Relaxed structures from a DFT study of the (-211) twin boundary in monoclinic HfO2

They can include metastable forms and reference structures, such as a clean host or a free molecule. Learned potentials proposed many of the starting structures, and made any amorphous part.

One form of the boundary (60 Hf and 120 O atoms), relaxed in r2SCAN:
180
Lattice="7.4085 0 0 -0.4413 8.481 0 -1.9704 0.7642 33.53" pbc="T T T"
O 5.321 3.54 0.059
Hf 4.511 1.554 0.214
Hf 1.116 1.308 0.413
O 0.39 7.561 0.369
O 4.193 7.955 0.721
O 2.823 2.541 0.815
O 0.357 2.95 1.399
O 5.955 6.022 1.497
Hf 2.07 4.18 1.784
Hf 6.062 3.946 1.931
O 2.369 6.418 1.875
O 5.258 1.983 2.066
O 1.544 0.557 2.277
Hf 0.321 7.053 2.488
O 4.01 4.593 2.583
Hf 4.318 6.804 2.684
O 0.413 4.972 2.927
O 6.024 8.048 2.981
O 3.558 8.499 3.557
O 2.205 3.074 3.724
Hf 5.716 1.233 3.888
O 5.95 3.445 4.032
Hf 2.278 0.957 4.117
O 1.086 7.469 4.344
O 4.685 6.049 4.557
O 0.257 1.649 4.697
Hf 3.908 4.111 4.696
Hf 0.467 3.885 4.856
O 4.07 1.99 5.152
O 2.192 4.97 5.417
O -0.314 5.535 5.747
O 5.433 8.6 5.705
O 2.121 0.562 6.264
Hf 1.429 6.711 6.311
Hf 5.414 6.478 6.512
O 4.682 4.396 6.626
Hf 0.141 1.035 6.731
O 3.427 7.251 6.672
Hf 4.178 0.755 6.817
O 0.404 3.155 6.775
O -0.234 7.528 7.254
O 5.899 0.897 8.017
O 3.598 2.151 8.156
O 1.369 5.701 8.217
Hf 4.471 4.045 8.584
O 4.749 6.051 8.577
Hf 0.777 3.875 8.686
O 0.989 1.72 8.77
O 6.192 3.265 9.059
O 2.539 7.946 9.409
Hf 6.721 1.148 9.875
O 2.706 3.65 9.877
Hf 2.772 1.418 9.955
O 6.205 7.62 10.097
Hf 0.814 6.831 10.241
O 0.169 4.889 10.333
Hf 4.206 7.084 10.383
O 4.769 0.973 10.542
O 1.151 0.512 10.963
O 4.869 5.153 11.101
O 2.481 6.047 11.112
O -0.651 2.382 11.646
Hf 3.138 4.284 11.936
O 2.952 2.089 11.982
Hf -0.798 4.505 12.088
O -0.064 6.461 12.233
O 3.927 7.821 12.426
Hf 4.989 1.351 12.646
O 1.231 3.838 12.744
Hf 1.002 1.611 12.829
O 4.863 3.493 13.045
O -0.699 0.44 13.257
O 1.338 8.409 13.699
O 3.126 5.352 13.81
Hf -0.378 7.199 14.085
O -0.697 4.968 14.193
Hf 3.043 7.45 14.247
O 4.188 0.969 14.461
O 0.619 2.344 14.693
Hf 1.36 4.327 14.837
O 5.079 6.805 14.904
Hf 4.781 4.564 14.99
O 1.264 6.412 15.257
O 3.067 3.369 15.411
O 5.54 2.9 15.912
O -0.484 8.337 16.059
Hf 3.824 1.692 16.351
O 3.107 7.946 16.376
Hf -0.176 1.935 16.537
O 0.591 3.928 16.687
O 4.406 5.317 16.843
Hf 5.173 7.31 16.993
O 1.89 1.3 17.154
Hf 1.173 7.553 17.179
O 5.481 0.908 17.471
O -0.543 6.345 17.618
O 1.93 5.876 18.119
O 3.732 2.833 18.273
Hf 0.216 4.681 18.54
O -0.082 2.44 18.626
Hf 3.637 4.918 18.693
O 4.378 6.901 18.836
O 0.809 8.277 19.069
Hf 1.954 1.796 19.283
O 5.693 4.277 19.337
Hf 5.375 2.047 19.445
O 1.87 3.893 19.72
O 3.659 0.836 19.831
O 5.696 8.806 20.273
O 0.134 5.752 20.485
Hf 3.995 7.634 20.701
O 3.766 5.407 20.786
Hf 0.008 7.894 20.884
O 1.07 1.424 21.104
O 5.061 2.784 21.297
Hf 5.795 4.74 21.442
O 2.045 7.156 21.548
Hf 1.859 4.962 21.594
O 5.647 6.863 21.884
O 2.516 3.198 22.418
O 0.128 4.092 22.429
O 3.845 8.734 22.567
O 0.228 8.272 22.988
Hf 0.791 2.161 23.147
O 4.828 4.356 23.197
Hf 4.182 2.415 23.289
O -1.208 1.625 23.433
Hf 2.225 7.827 23.575
O 2.291 5.595 23.653
Hf -1.724 8.097 23.655
O 2.457 1.299 24.121
O -1.195 5.98 24.471
Hf 4.219 5.37 24.844
O 4.008 7.525 24.76
Hf 0.526 5.2 24.945
O 0.248 3.195 24.953
O 3.628 3.545 25.312
O 1.399 7.094 25.374
O -0.902 8.348 25.513
O 5.23 1.717 26.276
Hf 0.818 8.49 26.713
O 4.593 6.09 26.755
Hf 4.856 8.21 26.799
O 1.57 1.995 26.858
O 0.315 4.85 26.904
Hf -0.417 2.767 27.018
Hf 3.568 2.534 27.219
O 2.876 8.684 27.266
O -0.436 0.645 27.825
O 5.311 3.71 27.783
O 2.805 4.276 28.113
O 0.926 7.255 28.377
Hf 4.529 5.361 28.674
Hf 1.088 5.134 28.834
O 4.74 7.596 28.832
O 0.311 3.196 28.973
O 3.911 1.776 29.186
Hf 2.719 8.288 29.413
O -0.953 5.8 29.497
Hf -0.719 8.012 29.642
O 2.792 6.171 29.806
O 1.439 0.746 29.973
O -1.027 1.198 30.549
O 4.583 4.273 30.603
Hf 0.678 2.441 30.846
O 0.987 4.652 30.947
Hf 4.676 2.192 31.042
O 3.453 8.688 31.253
O -0.262 7.262 31.463
Hf -1.065 5.299 31.599
O 2.628 2.827 31.655
Hf 2.926 5.066 31.746
O -0.959 3.223 32.033
O 4.64 6.296 32.131
O 2.173 6.705 32.715
O 0.804 1.29 32.809
Hf 3.881 7.938 33.117
O 4.607 1.684 33.161
Hf 0.486 7.691 33.315
O -0.325 5.705 33.471

One form of the boundary (52 Hf and 104 O atoms), relaxed in r2SCAN:
156
Lattice="7.4085 0 0 -0.4413 8.481 0 -2.2453 -4.3416 29.2272" pbc="T T T"
O 5.138 7.776 0.042
Hf 4.294 5.797 0.21
O 0.614 3.321 0.354
Hf 0.896 5.539 0.422
O 4.408 3.716 0.717
O 2.602 6.796 0.793
O 0.141 7.166 1.431
O 6.196 1.784 1.475
Hf 2.289 -0.064 1.788
Hf 6.294 -0.285 1.921
O 2.588 2.171 1.882
O 5.001 6.25 2.075
O 1.378 4.761 2.267
O 4.246 0.362 2.546
Hf 0.548 2.809 2.49
Hf 4.56 2.566 2.659
O 0.619 0.727 2.936
O 6.25 3.843 2.909
O 3.792 4.232 3.575
O 2.003 7.276 3.722
Hf 5.496 5.47 3.866
O 5.761 7.698 4.037
Hf 2.084 5.179 4.12
O 1.227 3.211 4.394
O 5.065 1.825 4.496
Hf 4.163 -0.099 4.648
O 0.044 5.851 4.591
Hf 0.717 -0.413 4.848
O 2.397 0.828 5.168
O 3.898 6.255 5.166
O 5.687 4.339 5.7
O 1.936 4.833 6.24
O 0.003 1.055 6.252
Hf 1.809 2.451 6.336
O 4.807 0.319 6.505
Hf 5.653 2.299 6.533
Hf -0.083 5.188 6.613
O 3.701 3.13 6.658
O 0.27 7.202 6.687
Hf 3.951 5.151 6.903
O 0.123 3.261 7.322
O 2.231 1.085 7.935
O 5.773 5.39 7.959
O 3.241 6.568 8.121
Hf 0.484 0.076 8.293
Hf 4.27 0.167 8.453
O 5.07 2.017 8.527
O 6.083 -0.657 8.974
O 0.708 6.839 9.143
O 2.678 4.076 9.459
Hf -0.986 5.889 9.879
Hf 2.489 6.093 10.032
O 0.288 1.152 10.136
O -1.042 3.832 10.118
O 3.39 -0.351 10.185
Hf 0.961 3.057 10.468
Hf 4.391 3.287 10.529
O 4.503 5.587 10.59
O 0.855 5.178 11
O 2.691 2.125 11.086
O 5.13 1.565 11.436
O -0.503 -1.421 11.683
Hf 3.378 0.441 12.037
Hf -0.575 0.686 12.06
O 2.676 6.638 12.158
O 0.26 2.63 12.312
O 4.03 3.996 12.474
Hf 4.712 6.024 12.685
O 1.438 0.021 12.769
Hf 0.731 6.266 12.875
O 5.068 -0.351 13.113
O -0.973 5.047 13.25
O 1.498 4.615 13.83
O 3.304 1.555 13.916
O -0.533 1.174 14.19
Hf -0.234 3.385 14.183
Hf 3.213 3.626 14.327
O 3.999 5.58 14.521
O 0.723 -1.441 14.706
Hf 1.508 0.513 14.9
Hf 4.956 0.754 15.044
O 5.255 2.966 15.037
O 1.418 2.584 15.311
O 3.224 -0.475 15.398
O 5.695 -0.908 15.977
O -0.346 4.49 16.114
Hf 3.991 -2.126 16.352
Hf 0.01 -1.885 16.542
O 3.284 4.118 16.458
O 0.692 0.143 16.753
O 4.462 1.509 16.915
O 2.046 -2.499 17.069
Hf 5.297 3.454 17.168
Hf 1.344 3.699 17.19
O 5.225 5.56 17.545
O -0.408 2.575 17.791
O 2.031 2.014 18.142
O 3.867 -1.039 18.227
O 0.219 -1.447 18.637
Hf 0.331 0.853 18.699
Hf 3.761 1.083 18.759
O 1.332 4.49 19.042
O 5.764 0.308 19.109
O 4.434 2.987 19.092
Hf 2.233 -1.953 19.195
Hf 5.708 -1.749 19.348
O 2.044 0.064 19.768
O 4.014 -2.699 20.084
O -1.361 4.797 20.253
O -0.348 2.122 20.7
Hf 0.451 3.973 20.774
Hf 4.238 4.063 20.934
O 1.481 -2.429 21.106
O -1.051 -1.25 21.269
O 2.491 3.054 21.293
O 4.598 0.879 21.905
Hf 0.771 -1.011 22.324
O 4.452 -3.063 22.54
Hf 4.805 -1.049 22.614
O 1.021 1.01 22.569
Hf -0.931 1.841 22.694
O -0.085 3.821 22.722
Hf 2.913 1.689 22.891
O 2.786 -0.694 22.987
O 4.719 3.085 22.975
O -0.965 -0.2 23.527
O 0.824 -2.116 24.061
O 2.324 3.312 24.059
Hf 4.005 4.552 24.38
O 4.678 -1.712 24.637
Hf 0.559 4.239 24.579
O -0.343 2.314 24.731
O 3.495 0.929 24.834
Hf 2.638 -1.04 25.107
O -1.039 -3.559 25.191
Hf -0.774 -1.33 25.361
O 2.719 -3.137 25.506
O 0.93 -0.092 25.652
O -1.528 0.296 26.318
O 4.103 3.412 26.291
Hf 0.162 1.573 26.568
Hf 4.174 1.33 26.738
O 0.476 3.778 26.681
O 3.344 -0.622 26.96
O -0.279 -2.11 27.152
Hf -1.131 -4.056 27.306
O 2.134 1.968 27.345
Hf 2.432 4.203 27.439
O 4.581 -3.027 27.796
O -1.474 2.356 27.752
O 2.12 -2.657 28.434
O 0.314 0.423 28.51
Hf 3.826 -1.399 28.805
O 4.107 0.818 28.873
Hf 0.428 -1.658 29.018
O -0.416 -3.636 29.185

One form of the boundary (56 Hf and 112 O atoms), relaxed in r2SCAN:
168
Lattice="7.4085 0 0 -0.4413 8.481 0 -1.1886 1.0554 31.6564" pbc="T T T"
O 2.247 4.458 0.271
O 0.428 7.513 0.378
Hf 3.97 5.675 0.695
O 4.26 7.911 0.749
Hf 0.547 5.431 0.863
O 7.184 3.45 0.999
O 3.405 2.05 1.163
Hf 2.62 0.063 1.326
O 5.899 6.081 1.533
Hf 6.202 8.299 1.554
O 2.303 6.469 1.809
O 0.94 1.033 1.928
O 5.871 1.484 2.464
O 4.06 4.57 2.619
Hf 0.17 2.703 2.857
Hf 4.16 2.488 3.007
O 0.456 4.929 2.962
O 3.456 0.461 3.167
O 6.66 7.541 3.423
O 2.108 3.08 3.614
Hf 5.848 5.587 3.681
Hf 2.391 5.34 3.751
O 5.92 3.487 4.022
O 4.138 6.49 4.296
O 1.685 7.048 4.604
O 0.286 1.581 4.744
Hf 3.347 8.285 5.004
O 3.979 2.003 5.084
Hf -0.062 7.958 5.268
O 2.538 4.56 5.606
O 6.748 6.006 5.563
O 5.322 8.66 5.639
Hf 1.931 2.541 5.733
Hf 5.903 2.282 5.872
O 2.139 0.497 6.205
O 0.191 3.311 6.566
O 5.127 4.015 6.737
Hf 3.397 4.913 7.422
Hf 6.78 5.053 7.485
O 4.861 6.364 7.514
O 2.813 2.884 7.655
O 5.376 1.682 7.819
O 1.294 5.862 7.853
O -0.658 8.065 8.514
Hf 3.581 1.444 8.876
O 2.941 7.871 8.93
O -0.279 3.569 9.069
Hf 6.943 1.524 9.162
O 3.918 5.031 9.375
Hf 4.89 7.055 9.406
Hf 1.015 7.226 9.454
O 1.586 1.121 9.557
O 6.606 5.903 9.702
O 5.3 0.655 10.092
O 1.582 5.591 10.642
O 3.514 2.524 10.655
Hf -0.1 4.361 10.954
O -0.318 2.144 11.18
Hf 3.32 4.635 11.217
O 4.213 6.582 11.362
O 0.445 7.987 11.428
Hf 1.717 1.458 11.691
O 5.386 3.979 11.796
Hf 5.127 1.759 11.944
O 1.619 3.56 12.111
O 3.427 0.516 12.243
O -0.197 5.496 12.886
O 5.442 8.607 12.891
Hf 3.739 7.337 13.193
O 3.425 5.125 13.317
Hf -0.259 7.582 13.327
O 1.001 1.058 13.549
O 4.631 2.53 13.744
Hf 5.481 4.486 13.9
Hf 1.465 4.705 14.049
O 1.768 6.945 13.951
O -0.236 3.454 14.401
O 5.385 6.558 14.352
O 2.225 3.082 15.039
O 3.595 8.487 15.112
Hf 0.519 1.824 15.401
O -0.2 8.094 15.468
Hf 3.924 2.087 15.61
O 4.769 4.059 15.782
O 1.009 5.477 15.874
Hf 1.855 7.449 16.046
O 5.979 1.443 16.189
Hf 5.259 7.713 16.255
O 2.184 1.049 16.544
O 3.553 6.455 16.617
O 0.394 2.978 17.305
O 6.015 6.083 17.255
Hf 4.314 4.832 17.608
O 4.01 2.592 17.705
Hf 0.298 5.05 17.756
O 1.148 7.006 17.912
O 4.778 8.478 18.107
Hf 6.038 1.954 18.33
O 2.353 4.411 18.34
Hf 2.039 2.2 18.464
O 0.337 0.929 18.766
O 5.976 4.04 18.77
O 2.351 9.021 19.413
O 4.16 5.977 19.545
Hf 0.652 7.778 19.712
O 0.392 5.558 19.861
Hf 4.062 8.078 19.966
O 5.333 1.55 20.228
O 1.565 2.955 20.294
Hf 2.459 4.901 20.44
O 6.096 7.392 20.476
Hf 5.879 5.176 20.702
O 4.196 3.945 21.014
O 2.265 7.012 21.002
O 0.479 8.881 21.564
O -0.827 3.634 21.954
O 4.193 8.416 22.1
Hf 4.764 2.311 22.203
Hf 0.889 2.482 22.251
O 1.861 4.505 22.281
Hf -1.164 8.012 22.494
O 6.057 5.967 22.587
O 2.837 1.665 22.726
Hf 2.198 8.092 22.781
O 6.436 1.471 23.142
O 4.484 3.674 23.803
O 0.402 7.854 23.837
O 2.966 6.653 24.001
O 0.917 3.172 24.142
Hf -1.001 4.484 24.171
Hf 2.381 4.623 24.234
O 0.652 5.521 24.919
O 5.587 6.225 25.09
O 3.639 9.039 25.451
Hf -0.125 7.255 25.784
Hf 3.847 6.995 25.924
O 0.457 0.877 26.017
O -0.97 3.531 26.094
O 3.24 4.976 26.05
Hf 5.841 1.578 26.388
O 1.799 7.534 26.572
Hf 2.432 1.251 26.652
O 5.492 7.955 26.913
O 4.094 2.489 27.052
O 1.64 3.047 27.36
O -0.142 6.05 27.635
Hf 3.387 4.197 27.905
Hf -0.07 3.949 27.975
O 3.671 6.456 28.043
O -0.882 1.996 28.234
O 2.322 9.076 28.489
Hf 1.619 7.049 28.65
O 5.322 4.607 28.694
Hf 5.609 6.833 28.8
O 1.719 4.967 29.037
O -0.093 8.053 29.193
O 4.838 8.503 29.728
O 3.476 3.067 29.847
Hf -0.423 1.238 30.102
O -0.12 3.455 30.123
Hf 3.159 9.473 30.33
O 2.373 7.486 30.493
O -1.405 6.086 30.658
Hf 5.231 4.106 30.794
O 1.518 1.625 30.908
Hf 1.808 3.862 30.962
O 5.351 2.023 31.278
O 3.531 5.078 31.386
